Relaxed structures: P-3m1 Mg3Sb2(0001) on Pa-3 RuS2(100)

5 cells of Mg3Sb2(0001) on 3 of RuS2(100), with [1-100] along [011]; the film is strained by +4.6% and +0.6% in the plane and −1.4% along its normal. The learned potential PET-MAD placed the film on the substrate, for up to three pairs of terminations. DFT then relaxed up to 6 Å on each side of the interface, with the rest of the substrate held and the rest of the film rigid, and the same atoms of each slab alone.

The interface (60 Mg, 48 Ru, 96 S and 40 Sb atoms), relaxed in r2SCAN+rVV10:
244
Lattice="5.6178 5.6178 0 -11.2356 5.6178 0 0 0 64" pbc="T T F"
S -0.63 0.564 7.712
S -2.177 3.375 7.716
S -6.248 6.182 7.712
S -0.63 6.182 7.712
S -7.795 8.993 7.716
S -2.177 8.993 7.716
Ru -0.032 2.696 8.413
Ru -8.39 5.503 8.415
Ru -2.773 5.503 8.415
Ru 2.845 5.503 8.415
Ru -5.65 8.313 8.413
Ru -0.032 8.313 8.413
S -3.439 2.099 8.918
S -4.986 4.908 8.92
S 0.631 4.908 8.92
S -9.056 7.717 8.918
S -3.439 7.717 8.918
S -4.986 10.526 8.92
S -0.623 2.156 10.483
S -7.801 4.965 10.486
S -2.183 4.965 10.486
S 3.435 4.965 10.486
S -6.241 7.774 10.483
S -0.623 7.774 10.483
Ru -2.794 2.804 11.127
Ru -5.629 5.613 11.126
Ru -0.011 5.613 11.126
Ru 5.607 5.613 11.126
Ru -8.412 8.422 11.127
Ru -2.794 8.422 11.127
S -4.977 3.44 11.766
S 0.641 3.44 11.766
S -9.066 6.249 11.767
S -3.448 6.249 11.767
S 2.17 6.249 11.767
S -4.977 9.058 11.766
S -0.629 0.629 13.31
S -2.18 3.438 13.31
S 3.438 3.438 13.31
S -6.247 6.246 13.31
S -0.629 6.247 13.31
S -2.18 9.055 13.31
Ru -5.618 2.809 13.938
Ru 0 2.809 13.938
Ru -8.427 5.618 13.938
Ru -2.809 5.618 13.938
Ru 2.809 5.618 13.938
Ru -5.618 8.427 13.938
S -3.438 2.18 14.567
S 2.18 2.18 14.567
S -4.989 4.989 14.567
S 0.629 4.989 14.567
S -3.438 7.798 14.567
S -4.989 10.607 14.567
S -0.629 2.18 16.119
S -7.798 4.989 16.119
S -2.18 4.989 16.119
S 3.438 4.989 16.119
S -6.247 7.798 16.119
S -0.629 7.798 16.119
Ru 0 0 16.747
Ru -2.809 2.809 16.747
Ru 2.809 2.809 16.747
Ru -5.618 5.618 16.747
Ru 0 5.618 16.747
Ru -2.809 8.427 16.747
S -4.989 3.438 17.376
S 0.629 3.438 17.376
S -9.055 6.247 17.376
S -3.438 6.246 17.376
S 2.18 6.246 17.376
S -4.989 9.055 17.376
S -0.629 0.629 18.927
S -2.18 3.438 18.927
S 3.438 3.438 18.927
S -6.247 6.246 18.927
S -0.629 6.247 18.927
S -2.18 9.055 18.927
Ru -5.618 2.809 19.556
Ru 0 2.809 19.556
Ru -8.427 5.618 19.556
Ru -2.809 5.618 19.556
Ru 2.809 5.618 19.556
Ru -5.618 8.427 19.556
S -3.438 2.18 20.185
S 2.18 2.18 20.185
S -4.989 4.989 20.185
S 0.629 4.989 20.185
S -3.438 7.798 20.185
S -4.989 10.607 20.185
S -0.629 2.18 21.736
S -7.798 4.989 21.736
S -2.18 4.989 21.736
S 3.438 4.989 21.736
S -6.247 7.798 21.736
S -0.629 7.798 21.736
Ru 0 0 22.365
Ru -2.809 2.809 22.365
Ru 2.809 2.809 22.365
Ru -5.618 5.618 22.365
Ru 0 5.618 22.365
Ru -2.809 8.427 22.365
S -4.989 3.438 22.994
S 0.629 3.438 22.994
S -9.055 6.247 22.994
S -3.438 6.246 22.994
S 2.18 6.246 22.994
S -4.989 9.055 22.994
S -0.634 0.629 24.533
S 3.44 3.438 24.537
S -6.255 6.247 24.532
S -0.638 6.246 24.541
S -2.177 9.053 24.532
S -2.182 3.442 24.551
Ru -0.014 2.805 25.175
Ru -8.426 5.609 25.164
Ru -2.81 5.615 25.193
Ru 2.813 5.607 25.171
Ru -5.621 8.422 25.157
Ru -0.004 8.412 25.164
S -3.428 2.175 25.82
S 2.177 2.179 25.803
S -4.984 4.976 25.809
S 0.626 4.986 25.813
S -3.438 7.801 25.811
S -4.992 10.599 25.804
S -7.794 4.923 27.34
S 3.482 4.94 27.346
S -0.658 7.735 27.346
S -6.214 7.773 27.326
S -0.645 2.138 27.358
S -2.181 4.949 27.434
Ru -5.628 5.588 27.887
Ru -5.596 11.175 27.943
Ru -2.864 2.792 28.004
Ru 0.061 5.534 27.982
Ru -8.368 8.319 27.991
Ru -2.837 8.368 27.952
S -5.046 3.435 28.521
S 0.717 3.379 28.521
S -9.066 6.183 28.497
S -3.518 6.271 28.546
S 2.186 6.246 28.55
S -4.97 9.038 28.575
Mg 3.154 4.553 30.073
Mg -0.884 3.095 30.243
Mg 0.053 7.605 30.428
Sb -7.068 7.579 30.723
Mg -8.809 5.409 30.816
Sb -0.297 0.472 30.943
Sb -2.505 8.43 30.92
Mg -4.402 6.321 30.971
Sb -3.372 3.675 31.108
Sb 0.711 5.104 31.465
Mg 1.564 2.335 32.51
Mg 2.853 6.812 32.501
Mg -5.61 9.281 32.58
Mg -1.781 5.263 32.937
Mg -6.665 4.072 33.129
Sb -4.767 6.069 34.276
Sb 3.14 3.87 34.431
Sb -9.242 4.987 34.399
Sb -1.346 2.731 34.508
Sb -0.288 7.251 34.51
Mg -3.97 3.519 35.383
Mg 0.525 4.642 35.383
Mg 5.019 5.766 35.383
Mg -7.34 6.889 35.383
Mg -2.846 8.013 35.383
Mg -1.371 2.737 37.324
Mg 3.124 3.861 37.324
Mg -9.236 4.984 37.324
Mg -4.741 6.108 37.324
Mg -0.247 7.231 37.324
Sb -3.965 3.52 38.283
Sb 0.53 4.643 38.283
Sb 5.024 5.767 38.283
Sb -7.335 6.89 38.283
Sb -2.841 8.014 38.283
Mg 1.262 2.004 39.904
Mg -6.603 4.251 39.904
Mg -2.109 5.375 39.904
Mg 2.385 6.498 39.904
Mg -5.479 8.745 39.904
Sb -1.377 2.738 41.523
Sb 3.118 3.862 41.523
Sb -9.242 4.985 41.523
Sb -4.747 6.109 41.523
Sb -0.253 7.232 41.523
Mg -3.97 3.519 42.484
Mg 0.525 4.642 42.484
Mg 5.019 5.766 42.484
Mg -7.34 6.889 42.484
Mg -2.846 8.013 42.484
Mg -1.371 2.737 44.426
Mg 3.124 3.861 44.426
Mg -9.236 4.984 44.426
Mg -4.741 6.108 44.426
Mg -0.247 7.231 44.426
Sb -3.965 3.52 45.385
Sb 0.53 4.643 45.385
Sb 5.024 5.767 45.385
Sb -7.335 6.89 45.385
Sb -2.841 8.014 45.385
Mg 1.262 2.004 47.006
Mg -6.603 4.251 47.006
Mg -2.109 5.375 47.006
Mg 2.385 6.498 47.006
Mg -5.479 8.745 47.006
Sb -1.377 2.738 48.625
Sb 3.118 3.862 48.625
Sb -9.242 4.985 48.625
Sb -4.747 6.109 48.625
Sb -0.253 7.232 48.625
Mg -3.97 3.519 49.586
Mg 0.525 4.642 49.586
Mg 5.019 5.766 49.586
Mg -7.34 6.889 49.586
Mg -2.846 8.013 49.586
Mg -1.371 2.737 51.527
Mg 3.124 3.861 51.527
Mg -9.236 4.984 51.527
Mg -4.741 6.108 51.527
Mg -0.247 7.231 51.527
Sb -3.964 3.519 52.492
Sb 0.531 4.643 52.492
Sb 5.025 5.766 52.492
Sb -7.334 6.89 52.492
Sb -2.84 8.013 52.492
Mg 1.244 1.968 54.031
Mg -6.621 4.215 54.031
Mg -2.127 5.339 54.031
Mg 2.368 6.462 54.031
Mg -5.497 8.71 54.031
Sb -1.552 2.582 55.798
Sb 2.942 3.706 55.798
Sb -9.417 4.829 55.798
Sb -4.923 5.953 55.798
Sb -0.429 7.076 55.798
Mg -4.131 3.375 56.32
Mg 0.363 4.498 56.32
Mg 4.857 5.622 56.32
Mg -7.502 6.745 56.32
Mg -3.008 7.869 56.32

The strained slab of P-3m1 Mg3Sb2(0001) alone (60 Mg and 40 Sb atoms), relaxed in r2SCAN+rVV10:
100
Lattice="5.6178 5.6178 0 -11.2356 5.6178 0 0 0 40.32" pbc="T T F"
Mg -7.472 6.992 6.895
Mg -2.703 7.836 6.898
Mg -4.225 3.197 7.385
Sb -6.723 4.381 7.356
Mg 4.742 5.466 7.392
Sb -5.312 8.585 7.368
Sb 2.159 6.232 7.475
Sb 1.152 1.718 7.63
Mg 0.248 4.321 7.636
Sb -2.355 5.225 7.63
Mg -9.178 4.758 8.756
Mg -4.937 6.126 8.757
Mg 2.372 6.451 10.227
Mg 1.372 2.051 10.386
Mg -2.026 5.449 10.386
Sb -1.317 2.76 11.472
Sb 3.181 3.93 11.528
Sb -0.147 7.258 11.528
Sb -9.187 5.073 11.575
Sb -4.622 6.126 11.575
Mg -3.897 3.552 12.487
Mg 0.597 4.676 12.487
Mg 5.092 5.799 12.487
Mg -7.268 6.923 12.487
Mg -2.773 8.046 12.487
Mg -1.298 2.771 14.428
Mg 3.196 3.894 14.428
Mg -9.163 5.018 14.428
Mg -4.669 6.141 14.428
Mg -0.174 7.265 14.428
Sb -3.892 3.553 15.388
Sb 0.602 4.677 15.388
Sb 5.097 5.8 15.388
Sb -7.263 6.924 15.388
Sb -2.768 8.047 15.388
Mg 1.335 2.038 17.009
Mg -6.53 4.285 17.009
Mg -2.036 5.408 17.009
Mg 2.458 6.532 17.009
Mg -5.407 8.779 17.009
Sb -1.304 2.772 18.627
Sb 3.19 3.895 18.627
Sb -9.169 5.019 18.627
Sb -4.675 6.142 18.627
Sb -0.18 7.266 18.627
Mg -3.897 3.552 19.588
Mg 0.597 4.676 19.588
Mg 5.092 5.799 19.588
Mg -7.268 6.923 19.588
Mg -2.773 8.046 19.588
Mg -1.298 2.771 21.53
Mg 3.196 3.894 21.53
Mg -9.163 5.018 21.53
Mg -4.669 6.141 21.53
Mg -0.174 7.265 21.53
Sb -3.892 3.553 22.489
Sb 0.602 4.677 22.489
Sb 5.097 5.8 22.489
Sb -7.263 6.924 22.489
Sb -2.768 8.047 22.489
Mg 1.335 2.038 24.11
Mg -6.53 4.285 24.11
Mg -2.036 5.408 24.11
Mg 2.458 6.532 24.11
Mg -5.407 8.779 24.11
Sb -1.304 2.772 25.729
Sb 3.19 3.895 25.729
Sb -9.169 5.019 25.729
Sb -4.675 6.142 25.729
Sb -0.18 7.266 25.729
Mg -3.897 3.552 26.69
Mg 0.597 4.676 26.69
Mg 5.092 5.799 26.69
Mg -7.268 6.923 26.69
Mg -2.773 8.046 26.69
Mg -1.298 2.771 28.632
Mg 3.196 3.894 28.632
Mg -9.163 5.018 28.632
Mg -4.669 6.141 28.632
Mg -0.174 7.265 28.632
Sb -3.891 3.552 29.596
Sb 0.603 4.676 29.596
Sb 5.097 5.799 29.596
Sb -7.262 6.923 29.596
Sb -2.768 8.047 29.596
Mg 1.317 2.002 31.135
Mg -6.548 4.249 31.135
Mg -2.054 5.372 31.135
Mg 2.44 6.496 31.135
Mg -5.425 8.743 31.135
Sb -1.48 2.616 32.902
Sb 3.015 3.739 32.902
Sb -9.344 4.863 32.902
Sb -4.85 5.986 32.902
Sb -0.356 7.11 32.902
Mg -4.058 3.408 33.424
Mg 0.436 4.532 33.424
Mg 4.93 5.655 33.424
Mg -7.429 6.779 33.424
Mg -2.935 7.902 33.424
